Relaxed point defects in HgIn2S2Se2 (F-43m)

Each is one defect in a periodic cell, named by the atoms that it adds and removes. Nearby atoms may have rearranged, and its site needn't be the most stable one. Unless it was free, the lattice is the bulk crystal's, which may come from another functional.

One In vacancy (Hg10In19S20Se20, net moment 0.8 μB), relaxed in r2SCAN+rVV10:
69
Lattice="0 -11.1596 0 11.1596 5.5798 5.5798 -5.5798 -5.5798 11.1596" pbc="T T T"
Hg 0.027 -11.045 0.285
S 1.312 -6.944 1.295
In 1.462 -4.337 1.466
Se 1.562 -1.576 1.56
Hg 2.948 -8.255 2.768
In -0.975 -9.866 4.142
Se -1.502 -7.193 4.125
Se 4.201 -1.546 4.148
Se 7.226 1.492 4.07
In 4.464 -4.253 4.233
Se 1.667 -4.175 4.211
S -1.2 -12.48 4.304
S 1.519 -9.945 4.342
In 1.47 -1.464 4.277
S 4.423 -6.883 4.394
In 7.121 -6.885 4.362
S 6.994 -4.299 4.504
Hg -0.058 -5.57 5.598
Hg 5.749 0.034 5.598
S -1.32 -9.89 6.766
In -1.53 -12.515 6.914
S 6.83 -7.04 6.929
In 9.822 -1.545 6.934
S 1.191 -1.305 6.893
In 1.321 -9.852 6.999
In 4.245 -7.202 7.001
S 9.979 1.155 7.004
Se 1.505 -7.132 7.057
S 4.168 -4.341 7.063
Se -1.534 -4.083 7.119
Se 4.06 -9.856 7.155
Se 9.412 -4.204 7.222
Se 7.067 -1.526 7.23
Se 6.216 -4.24 7.888
Hg 8.49 2.805 8.269
Hg -2.785 -8.353 8.38
Hg 2.613 -2.518 8.576
Se -4.112 -15.263 9.721
Se -1.527 -12.676 9.656
In -4.265 -12.524 9.706
Se 1.473 -9.698 9.711
Se 4.105 -7.086 9.716
In 1.396 -6.954 9.765
In 7.043 -1.009 9.818
In 4.185 -9.816 9.888
S -1.25 -6.87 9.905
S 1.278 -4.296 9.895
In -1.382 -4.231 9.858
S 6.855 1.468 9.947
S -4.22 -9.895 9.954
S 4.38 -1.303 9.951
Hg 5.376 -4.723 10.346
Hg 0.028 -11.319 11.203
S 1.324 -6.86 12.419
S 6.921 -1.246 12.408
S 4.295 -9.927 12.496
S -1.198 -4.313 12.488
In 1.476 -4.221 12.497
In -1.304 -6.952 12.565
Se 6.945 -6.931 12.564
Se 4.271 -4.146 12.592
In 4.318 -1.423 12.606
In 6.9 1.525 12.574
Se -1.407 -9.703 12.696
Se 1.591 -12.683 12.754
Hg 2.528 -8.59 13.864
Se 4.244 -1.549 15.34
S 4.292 -6.892 15.504
In 4.329 -4.271 15.56
